Relaxed crystal structures

Ba3MnAsF5 (P4/nmm), relaxed in r2SCAN+U:
{"group": "P4/nmm", "origin": 2, "cell": {"a": 4.352, "c": 22.004}, "sites": [["Ba", "2c", 0.25, 0.25, 0.0708], ["Ba", "2c", 0.25, 0.25, 0.7875], ["Ba", "2c", 0.25, 0.25, 0.3518], ["Mn", "2b", 0.75, 0.25, 0.5], ["As", "2c", 0.25, 0.25, 0.5674], ["F", "2a", 0.75, 0.25, 0], ["F", "4f", 0.75, 0.25, 0.1416], ["F", "4f", 0.75, 0.25, 0.2827]]}

BaMnAsF (P4/nmm), relaxed in r2SCAN+U:
{"group": "P4/nmm", "origin": 2, "cell": {"a": 4.318, "c": 9.603}, "sites": [["Ba", "2c", 0.25, 0.25, 0.1584], ["Mn", "2b", 0.75, 0.25, 0.5], ["As", "2c", 0.25, 0.25, 0.6557], ["F", "2a", 0.75, 0.25, 0]]}

Ca3MnAsF5 (P4/nmm), relaxed in r2SCAN+U:
{"group": "P4/nmm", "origin": 2, "cell": {"a": 3.921, "c": 19.774}, "sites": [["Ca", "2c", 0.25, 0.25, 0.068], ["Ca", "2c", 0.25, 0.25, 0.7957], ["Ca", "2c", 0.25, 0.25, 0.3374], ["Mn", "2b", 0.75, 0.25, 0.5], ["As", "2c", 0.25, 0.25, 0.583], ["F", "2a", 0.75, 0.25, 0], ["F", "4f", 0.75, 0.25, 0.1361], ["F", "4f", 0.75, 0.25, 0.2716]]}

La2MnSiF4 (P4/nmm), relaxed in r2SCAN+U:
{"group": "P4/nmm", "origin": 2, "cell": {"a": 4.072, "c": 15.007}, "sites": [["La", "2c", 0.25, 0.25, 0.0979], ["La", "2c", 0.25, 0.25, 0.6957], ["Mn", "2b", 0.75, 0.25, 0.5], ["Si", "2c", 0.25, 0.25, 0.3949], ["F", "2a", 0.75, 0.25, 0], ["F", "4f", 0.75, 0.25, 0.2014], ["F", "2c", 0.25, 0.25, 0.904]]}

Ca3MnSbF5 (P4/nmm), relaxed in r2SCAN+U:
{"group": "P4/nmm", "origin": 2, "cell": {"a": 3.98, "c": 20.439}, "sites": [["Ca", "2c", 0.25, 0.25, 0.0653], ["Ca", "2c", 0.25, 0.25, 0.8038], ["Ca", "2c", 0.25, 0.25, 0.3235], ["Mn", "2b", 0.75, 0.25, 0.5], ["Sb", "2c", 0.25, 0.25, 0.5912], ["F", "2a", 0.75, 0.25, 0], ["F", "4f", 0.75, 0.25, 0.1307], ["F", "4f", 0.75, 0.25, 0.2608]]}
